Relaxed surfaces of NbSi2 (Fddd)

Miller indices refer to the conventional cell with roughly a = 8.3 Å, b = 4.8 Å, c = 8.8 Å. A slab's termination, or an adsorbate's site, needn't be the most stable one. Unless it was free, the lattice is the bulk crystal's, which may come from another functional.

A (311) slab (8 Nb and 16 Si atoms), relaxed in RPBE:
24
Lattice="4.9849 0 0 1.466 7.6514 0 0 0 22.6671" pbc="T T F"
Si 3.945 3.223 7.488
Si 0.187 0.562 7.563
Nb 2.825 5.767 7.717
Si 2.654 0.35 7.951
Si 5.311 5.245 8.026
Nb 1.464 2.811 8.199
Si 1.581 6.833 9.752
Nb 3.969 1.661 9.858
Si 2.811 4.142 9.962
Si 5.298 3.903 10.338
Nb 4.077 6.372 10.407
Si 1.473 1.216 10.487
Si 2.778 2.684 12.18
Nb 1.64 5.18 12.26
Si 5.404 7.648 12.329
Si 2.906 7.41 12.705
Nb 5.268 2.239 12.809
Si 4.136 4.719 12.916
Nb 2.787 1.089 14.468
Si 5.391 6.307 14.641
Si 1.597 3.55 14.716
Nb 2.892 5.785 14.95
Si 4.064 3.338 15.104
Si 0.307 0.677 15.179

A (311) slab with H added as an adsorbate (1 H, 16 Nb and 32 Si atoms), relaxed in RPBE with the first 24 atoms held:
49
Lattice="-3.519 7.6514 0 -9.9699 0 0 0 0 22.6671" pbc="T T F"
Si -11.01 3.223 6.238
Si -6.025 3.223 6.238
Si -9.782 0.562 6.313
Si -4.797 0.562 6.313
Nb -12.13 5.767 6.467
Nb -7.145 5.767 6.467
Si -7.316 0.35 6.701
Si -2.331 0.35 6.701
Si -9.644 5.245 6.776
Si -4.659 5.245 6.776
Nb -8.506 2.811 6.949
Nb -3.521 2.811 6.949
Si -8.389 6.833 8.502
Si -3.404 6.833 8.502
Nb -6.001 1.661 8.608
Nb -1.016 1.661 8.608
Si -7.159 4.142 8.712
Si -2.174 4.142 8.712
Si -9.657 3.903 9.088
Si -4.672 3.903 9.088
Si -8.496 1.216 9.237
Si -3.511 1.216 9.237
Nb -10.878 6.372 9.157
Nb -5.893 6.372 9.157
Si -7.195 2.69 10.932
Si -2.2 2.688 10.918
Nb -8.339 5.184 11
Nb -3.347 5.177 10.97
Si -6.024 0.005 11.071
Si -1.047 0.011 11.059
Nb -4.701 2.251 11.547
Si -12.043 7.391 11.461
Si -7.055 7.409 11.473
Nb -9.678 2.228 11.581
Si -10.826 4.713 11.686
Si -5.846 4.723 11.676
Nb -7.188 1.093 13.217
Si -4.5 6.238 13.215
Nb -2.205 1.017 13.296
Si -9.529 6.31 13.316
Si -3.374 3.544 13.452
Si -8.357 3.557 13.477
Nb -12.03 5.772 13.737
Nb -7.018 5.832 13.794
Si -9.656 0.633 13.944
Si -4.722 0.75 13.922
Si -10.881 3.317 13.86
Si -5.893 3.35 13.874
H -5.825 7.185 14.645

A (311) slab with H added as an adsorbate (1 H, 16 Nb and 32 Si atoms), relaxed in RPBE with the first 24 atoms held:
49
Lattice="-3.519 7.6514 0 -9.9699 0 0 0 0 22.6671" pbc="T T F"
Si -11.01 3.223 6.238
Si -6.025 3.223 6.238
Si -9.782 0.562 6.313
Si -4.797 0.562 6.313
Nb -12.13 5.767 6.467
Nb -7.145 5.767 6.467
Si -7.316 0.35 6.701
Si -2.331 0.35 6.701
Si -9.644 5.245 6.776
Si -4.659 5.245 6.776
Nb -8.506 2.811 6.949
Nb -3.521 2.811 6.949
Si -8.389 6.833 8.502
Si -3.404 6.833 8.502
Nb -6.001 1.661 8.608
Nb -1.016 1.661 8.608
Si -7.159 4.142 8.712
Si -2.174 4.142 8.712
Si -9.657 3.903 9.088
Si -4.672 3.903 9.088
Si -8.496 1.216 9.237
Si -3.511 1.216 9.237
Nb -10.878 6.372 9.157
Nb -5.893 6.372 9.157
Si -7.185 2.678 10.936
Si -2.211 2.672 10.929
Nb -8.341 5.178 10.99
Nb -3.343 5.179 11.008
Si -9.542 7.641 11.074
Si -4.553 7.645 11.083
Si -7.044 7.394 11.438
Si -12.036 7.405 11.464
Nb -9.684 2.237 11.551
Nb -4.7 2.223 11.628
Si -10.826 4.701 11.665
Si -5.838 4.73 11.66
Nb -7.152 1.086 13.239
Nb -2.175 1.081 13.215
Si -9.559 6.239 13.31
Si -4.562 6.301 13.38
Si -8.383 3.55 13.46
Si -3.362 3.552 13.486
Nb -12.052 5.77 13.716
Nb -7.064 5.775 13.704
Si -5.917 3.43 13.812
Si -4.638 0.543 13.897
Si -9.643 0.678 13.926
Si -10.876 3.324 13.865
H -5.905 0.999 14.847

A (311) slab with H added as an adsorbate (1 H, 16 Nb and 32 Si atoms), relaxed in RPBE with the first 24 atoms held:
49
Lattice="-3.519 7.6514 0 -9.9699 0 0 0 0 22.6671" pbc="T T F"
Si -11.01 3.223 6.238
Si -6.025 3.223 6.238
Si -9.782 0.562 6.313
Si -4.797 0.562 6.313
Nb -12.13 5.767 6.467
Nb -7.145 5.767 6.467
Si -7.316 0.35 6.701
Si -2.331 0.35 6.701
Si -9.644 5.245 6.776
Si -4.659 5.245 6.776
Nb -8.506 2.811 6.949
Nb -3.521 2.811 6.949
Si -8.389 6.833 8.502
Si -3.404 6.833 8.502
Nb -6.001 1.661 8.608
Nb -1.016 1.661 8.608
Si -7.159 4.142 8.712
Si -2.174 4.142 8.712
Si -9.657 3.903 9.088
Si -4.672 3.903 9.088
Si -8.496 1.216 9.237
Si -3.511 1.216 9.237
Nb -10.878 6.372 9.157
Nb -5.893 6.372 9.157
Si -7.189 2.683 10.919
Si -2.207 2.682 10.927
Nb -8.34 5.176 11.009
Nb -3.36 5.177 11.014
Si -1.039 0.011 11.056
Si -9.549 7.647 11.072
Nb -9.681 2.25 11.546
Nb -4.7 2.232 11.54
Si -12.045 7.407 11.474
Si -7.054 7.404 11.452
Si -10.837 4.721 11.674
Si -5.841 4.718 11.658
Nb -7.152 1.103 13.212
Nb -2.17 1.076 13.214
Si -8.337 3.554 13.448
Si -9.522 6.318 13.369
Si -4.541 6.331 13.398
Si -3.339 3.487 13.467
Nb -7.047 5.796 13.699
Si -5.839 3.357 13.846
Nb -12.049 5.8 13.775
Si -4.653 0.698 13.946
Si -9.623 0.752 13.927
Si -10.84 3.322 13.86
H -3.63 5.712 14.804
